Relaxed structures from a DFT study of interstitial H in BN (P63/mmc); at the measured lattice

They can include metastable forms, forms that only their symmetry keeps from distorting, and reference structures, such as a clean host or a free molecule. Many lattices were held, and may come from another functional. Learned potentials proposed many of the starting structures, and made any amorphous part.

A supercell with the defect (84 B, 1 H and 84 N atoms, net moment 1 μB), relaxed in HSE06:
169
Lattice="-8.764 6.5056 -6.661 -8.764 6.5056 6.661 8.764 6.5056 -6.661" pbc="T T T"
N 0 11.574 -11.652
B -1.252 12.297 -11.656
N -1.252 13.743 -11.654
B -0.004 11.554 -8.352
N -1.256 12.277 -8.351
B -6.261 9.386 -8.316
B -3.758 9.386 -8.334
B -1.256 9.386 -8.346
B 1.248 9.385 -8.346
B 3.75 9.385 -8.334
N -5.01 10.109 -8.33
N -2.507 10.109 -8.344
N -0.004 10.109 -8.35
N 2.499 10.109 -8.344
B -5.011 11.553 -8.334
B -2.508 11.554 -8.347
N -6.263 12.274 -8.326
N -3.759 12.277 -8.341
B -6.263 13.718 -8.317
B -3.76 13.723 -8.338
B -1.256 13.723 -8.349
N -5.012 14.444 -8.327
N -2.508 14.446 -8.343
B -5.013 15.891 -8.321
N -6.264 16.613 -8.303
N -1.252 9.404 -5.061
N 1.251 9.405 -5.061
B 0 10.12 -5.1
N -2.504 11.574 -5.06
N 0 11.573 -5.14
B -1.259 12.3 -5.1
N -1.253 13.742 -5.061
N -6.26 5.068 -4.992
N -3.756 5.068 -4.995
N -1.252 5.067 -5.001
N 1.252 5.067 -5.001
N 3.756 5.068 -4.994
N 6.259 5.069 -4.992
B -7.513 5.791 -4.995
B -5.008 5.791 -4.994
B -2.504 5.791 -5
B 0 5.79 -5.005
B 2.504 5.791 -5
B 5.008 5.791 -4.994
N -7.512 7.237 -4.993
N -5.008 7.237 -4.996
N -2.504 7.236 -5.007
N 0 7.236 -5.018
N 2.504 7.236 -5.007
N 5.007 7.237 -4.996
B -8.764 7.96 -4.993
B -6.26 7.96 -4.995
B -3.756 7.96 -5.006
B -1.252 7.958 -5.027
B 1.252 7.958 -5.027
B 3.756 7.96 -5.006
B 6.26 7.96 -4.995
N -8.764 9.406 -4.993
N -6.26 9.406 -4.996
N -3.755 9.406 -5.016
N 3.755 9.406 -5.016
B -10.016 10.129 -4.994
B -7.512 10.129 -4.994
B -5.008 10.129 -5.006
B -2.505 10.128 -5.047
B 2.505 10.128 -5.048
N -10.016 11.574 -4.994
N -7.512 11.574 -4.994
N -5.008 11.574 -5.007
B -8.764 12.297 -4.993
B -6.26 12.297 -4.998
B -3.758 12.297 -5.026
N -8.764 13.743 -4.992
N -6.26 13.743 -4.996
N -3.756 13.742 -5.016
B -10.016 14.466 -4.993
B -7.512 14.466 -4.993
B -5.009 14.466 -5.001
B -2.505 14.466 -5.027
N -10.016 15.911 -4.992
N -7.512 15.911 -4.992
N -5.008 15.911 -4.996
B -8.764 16.635 -4.995
B -6.26 16.634 -4.993
H -0.003 11.553 -3.141
B -0.004 11.552 -1.772
B -2.51 2.88 -1.655
B -0.004 2.877 -1.655
N -3.762 3.603 -1.669
N -1.257 3.601 -1.66
N 1.249 3.6 -1.661
B -6.264 5.049 -1.686
B -3.761 5.047 -1.673
B -1.256 5.045 -1.662
B 1.248 5.045 -1.662
N -7.516 5.772 -1.69
N -5.013 5.771 -1.68
N -2.509 5.768 -1.665
N -0.004 5.767 -1.658
B -7.516 7.217 -1.688
B -5.012 7.217 -1.677
B -2.509 7.213 -1.656
N -8.768 7.94 -1.686
N -6.264 7.94 -1.682
N -3.76 7.939 -1.666
B -11.272 9.385 -1.675
B -8.768 9.385 -1.681
B -6.264 9.385 -1.676
B -3.759 9.385 -1.66
N -12.523 10.108 -1.666
N -10.02 10.108 -1.677
N -7.516 10.108 -1.676
N -5.012 10.108 -1.666
B -12.521 11.554 -1.656
B -10.019 11.554 -1.674
B -7.517 11.554 -1.674
B -5.015 11.554 -1.656
N -11.269 12.277 -1.668
N -8.768 12.277 -1.676
N -6.266 12.277 -1.668
B -11.27 13.723 -1.671
B -8.768 13.723 -1.679
B -6.266 13.722 -1.671
N -12.521 14.446 -1.664
N -10.019 14.446 -1.679
N -7.517 14.446 -1.679
N -5.015 14.446 -1.664
B -0.004 7.212 -1.642
N -1.258 7.932 -1.635
N 1.25 7.932 -1.635
B -1.256 9.377 -1.62
B 1.248 9.377 -1.62
N -2.508 10.108 -1.642
N -0.004 10.086 -1.592
B -15.022 11.556 -1.62
B -2.514 11.556 -1.62
N -13.769 12.278 -1.636
N -3.767 12.278 -1.636
N -1.274 12.286 -1.593
B -13.773 13.723 -1.644
B -3.763 13.723 -1.644
B -1.262 13.724 -1.619
N -15.023 14.449 -1.635
N -2.513 14.449 -1.635
N -6.26 5.069 1.6
B -7.506 5.795 1.561
B -5.007 5.792 1.634
N -7.511 7.236 1.6
N -5.008 7.237 1.644
B -8.764 7.96 1.613
B -6.259 7.96 1.634
N -8.764 9.404 1.644
N -2.505 2.9 1.665
B -3.756 3.623 1.655
N -3.756 5.069 1.654
B -2.504 5.792 1.663
N -2.504 7.237 1.665
B -3.756 7.96 1.66
N -11.268 9.405 1.654
N -6.26 9.405 1.654
N -3.756 9.405 1.665
B -12.521 10.128 1.663
B -10.016 10.128 1.653
B -7.512 10.127 1.653
B -5.008 10.128 1.663
B -2.504 10.129 1.668
B -7.51 7.218 5.042
N -8.768 7.937 5.02
N -7.498 5.78 5.068
